Relaxed structures: I4/mcm Co2B(101) on P-3m1 NiTe2(0001)

5 cells of Co2B(101) on 6 of NiTe2(0001), with [1-3-1] along [11-20]; the film is strained by +1.4% and −4.9% in the plane and +1.9% along its normal. The learned potential PET-MAD placed the film on the substrate, for up to three pairs of terminations. DFT then relaxed up to 6 Å on each side of the interface, with the rest of the substrate held and the rest of the film rigid, and the same atoms of each slab alone.

The interface (35 B, 70 Co, 18 Ni and 36 Te atoms), relaxed in r2SCAN+rVV10:
159
Lattice="-7.6981 0 0 1.9245 -10.0001 0 0 0 40.32" pbc="T T F"
Te -3.849 -8.894 7.323
Te 0 -8.894 7.323
Te -5.774 -5.561 7.323
Te -1.925 -5.561 7.323
Te -3.849 -2.228 7.323
Te 0 -2.228 7.323
Ni -3.848 -6.674 8.65
Ni 0.001 -6.674 8.65
Ni -5.773 -3.341 8.65
Ni -1.924 -3.341 8.65
Ni -3.848 -0.007 8.65
Ni 0.001 -0.007 8.65
Te -5.775 -7.783 9.928
Te -1.926 -7.783 9.928
Te -3.85 -4.45 9.928
Te -0.001 -4.45 9.928
Te -5.775 -1.116 9.928
Te -1.926 -1.116 9.928
Te -3.849 -8.889 12.662
Te 0 -8.889 12.662
Te -5.773 -5.556 12.662
Te -1.924 -5.556 12.662
Te -3.849 -2.222 12.662
Te 0 -2.222 12.662
Ni -3.849 -6.667 13.965
Ni 0 -6.667 13.965
Ni -5.774 -3.333 13.965
Ni -1.925 -3.333 13.965
Ni -3.849 0 13.965
Ni 0 0 13.965
Te -5.774 -7.778 15.267
Te -1.924 -7.778 15.267
Te -3.849 -4.444 15.267
Te 0 -4.444 15.267
Te -5.774 -1.111 15.267
Te -1.924 -1.111 15.267
Te -3.856 -2.163 17.748
Te -3.915 -8.869 17.925
Te -0.001 -8.861 17.915
Te 0.054 -2.293 17.912
Te -5.865 -5.583 18.017
Te -1.856 -5.564 18.024
Ni -1.977 -9.991 19.131
Ni -1.937 -3.312 19.135
Ni -3.897 -6.666 19.228
Ni -5.714 -3.305 19.169
Ni -0.042 -0.043 19.208
Ni -0.028 -6.719 19.391
Te -3.831 -4.423 20.401
Te -2.033 -1.103 20.403
Te -5.826 -1.138 20.645
Te -2.057 -7.75 20.659
Te -5.803 -7.911 20.759
Te 0.09 -4.255 21.11
Co 0.211 -6.439 22.527
Co -4.039 -8.491 22.649
Co -6.742 -2.435 22.683
Co -2.453 -0.473 22.732
Co -3.324 -4.454 22.764
B -2.054 -9.086 23.026
B -5.521 -6.987 23.026
B -1.37 -5.088 22.988
B -4.77 -3.02 23.049
Co -2.213 -6.946 23.1
Co -5.684 -4.874 23.121
Co -1.426 -2.928 23.063
B -0.524 -1.032 23.057
Co -4.897 -0.919 23.097
Co 1.264 -8.895 23.153
Co -0.667 -8.369 24.288
Co -4.134 -6.359 24.288
Co 0.1 -4.364 24.304
Co -3.343 -2.377 24.286
Co -6.816 -0.347 24.299
B -0.789 -6.248 24.404
B -5.005 -8.221 24.481
B -4.25 -4.254 24.54
B -0.02 -2.229 24.481
B -3.481 -0.26 24.481
Co -3.034 -8.823 24.817
Co 1.168 -6.811 24.782
Co -2.258 -4.827 24.834
Co -5.749 -2.825 24.838
Co -1.491 -0.825 24.859
Co 1.338 -8.969 25.914
Co -2.122 -6.986 25.91
Co -5.6 -4.991 25.923
Co -1.352 -2.988 25.922
Co -4.821 -0.985 25.92
B -4.407 -9.566 26.212
B -0.17 -7.573 26.211
B -3.639 -5.566 26.201
B 0.594 -3.583 26.225
B -2.869 -1.57 26.206
Co -1.034 -9.445 26.426
Co -4.494 -7.446 26.425
Co -0.266 -5.461 26.418
Co -3.725 -3.443 26.437
Co -7.189 -1.447 26.431
Co -2.984 -8.954 27.548
Co 1.25 -6.954 27.548
Co -2.214 -4.954 27.548
Co -5.678 -2.954 27.548
Co -1.445 -0.954 27.548
B 0.394 -8.836 27.814
B -3.07 -6.836 27.814
B -6.534 -4.836 27.814
B -2.301 -2.836 27.814
B -5.765 -0.836 27.814
Co -5.353 -9.393 28.081
Co -1.119 -7.393 28.081
Co -4.583 -5.393 28.081
Co -0.349 -3.393 28.081
Co -3.813 -1.393 28.081
Co -0.982 -9.561 29.184
Co -4.446 -7.561 29.184
Co -0.212 -5.561 29.184
Co -3.677 -3.561 29.184
Co -7.141 -1.561 29.184
B -2.495 -8.118 29.451
B -5.959 -6.118 29.451
B -1.725 -4.118 29.451
B -5.189 -2.118 29.451
B -0.955 -0.118 29.451
Co 0.883 -8.001 29.717
Co -2.581 -6.001 29.717
Co -6.045 -4.001 29.717
Co -1.811 -2.001 29.717
Co -5.275 -0.001 29.717
Co -5.297 -9.517 30.82
Co -1.063 -7.517 30.82
Co -4.527 -5.517 30.82
Co -0.294 -3.517 30.82
Co -3.758 -1.517 30.82
B -1.919 -9.4 31.087
B -5.383 -7.4 31.087
B -1.15 -5.4 31.087
B -4.614 -3.4 31.087
B -0.38 -1.4 31.087
Co 0.032 -9.956 31.353
Co -3.432 -7.956 31.353
Co 0.802 -5.956 31.353
Co -2.662 -3.956 31.353
Co -6.126 -1.956 31.353
Co 0.939 -8.125 32.456
Co -2.525 -6.125 32.456
Co -5.99 -4.125 32.456
Co -1.756 -2.125 32.456
Co -5.22 -0.125 32.456
B -4.808 -8.681 32.722
B -0.574 -6.681 32.722
B -4.038 -4.681 32.722
B 0.196 -2.681 32.722
B -3.268 -0.681 32.722
Co -1.43 -8.564 32.989
Co -4.894 -6.564 32.989
Co -0.66 -4.564 32.989
Co -4.124 -2.564 32.989
Co -7.588 -0.564 32.989

The strained slab of I4/mcm Co2B(101) alone (35 B and 70 Co atoms), relaxed in r2SCAN+rVV10:
105
Lattice="-7.6981 0 0 1.9245 -10.0001 0 0 0 24" pbc="T T F"
Co -4.052 -8.471 6.882
Co 0.182 -6.471 6.882
Co -3.282 -4.471 6.882
Co -6.747 -2.471 6.882
Co -2.513 -0.471 6.882
B -2.075 -9.04 7.172
B -5.539 -7.04 7.172
B -1.305 -5.04 7.172
B -4.769 -3.04 7.172
B -0.535 -1.04 7.172
Co 1.257 -8.892 7.334
Co -2.207 -6.892 7.334
Co -5.671 -4.892 7.334
Co -1.437 -2.892 7.334
Co -4.901 -0.892 7.334
Co -0.683 -8.361 8.466
Co -4.147 -6.361 8.466
Co 0.087 -4.361 8.466
Co -3.377 -2.361 8.466
Co -6.841 -0.361 8.466
B -5.019 -8.244 8.692
B -0.785 -6.244 8.692
B -4.249 -4.244 8.692
B -0.015 -2.244 8.692
B -3.479 -0.244 8.692
Co -3.044 -8.821 9.01
Co 1.19 -6.821 9.01
Co -2.274 -4.821 9.01
Co -5.738 -2.821 9.01
Co -1.504 -0.821 9.01
Co 1.318 -8.979 10.107
Co -2.146 -6.979 10.107
Co -5.61 -4.979 10.107
Co -1.376 -2.979 10.107
Co -4.841 -0.979 10.107
B -4.427 -9.564 10.384
B -0.193 -7.564 10.384
B -3.658 -5.564 10.384
B 0.576 -3.564 10.384
B -2.888 -1.564 10.384
Co -1.043 -9.445 10.612
Co -4.508 -7.445 10.612
Co -0.274 -5.445 10.612
Co -3.738 -3.445 10.612
Co -7.202 -1.445 10.612
Co -2.999 -8.956 11.733
Co 1.235 -6.955 11.733
Co -2.229 -4.955 11.733
Co -5.693 -2.955 11.733
Co -1.459 -0.955 11.733
B 0.379 -8.838 12
B -3.085 -6.838 12
B -6.549 -4.838 12
B -2.315 -2.838 12
B -5.779 -0.838 12
Co -5.368 -9.395 12.267
Co -1.134 -7.395 12.267
Co -4.598 -5.395 12.267
Co -0.364 -3.395 12.267
Co -3.828 -1.395 12.267
Co -0.997 -9.563 13.369
Co -4.461 -7.563 13.369
Co -0.227 -5.563 13.369
Co -3.691 -3.563 13.369
Co -7.155 -1.563 13.369
B -2.51 -8.12 13.636
B -5.974 -6.12 13.636
B -1.74 -4.12 13.636
B -5.204 -2.12 13.636
B -0.97 -0.12 13.636
Co 0.868 -8.003 13.903
Co -2.596 -6.003 13.903
Co -6.06 -4.003 13.903
Co -1.826 -2.003 13.903
Co -5.29 -0.003 13.903
Co -5.312 -9.519 15.005
Co -1.078 -7.519 15.005
Co -4.542 -5.519 15.005
Co -0.308 -3.519 15.005
Co -3.773 -1.519 15.005
B -1.934 -9.402 15.272
B -5.398 -7.402 15.272
B -1.164 -5.402 15.272
B -4.628 -3.402 15.272
B -0.395 -1.401 15.272
Co 0.017 -9.958 15.539
Co -3.447 -7.958 15.539
Co 0.787 -5.958 15.539
Co -2.677 -3.958 15.539
Co -6.141 -1.958 15.539
Co 0.924 -8.127 16.641
Co -2.54 -6.127 16.641
Co -6.005 -4.127 16.641
Co -1.77 -2.127 16.641
Co -5.235 -0.127 16.641
B -4.823 -8.683 16.908
B -0.589 -6.683 16.908
B -4.053 -4.683 16.908
B 0.181 -2.683 16.908
B -3.283 -0.683 16.908
Co -1.445 -8.566 17.175
Co -4.909 -6.566 17.175
Co -0.675 -4.566 17.175
Co -4.139 -2.566 17.175
Co 0.095 -0.566 17.175
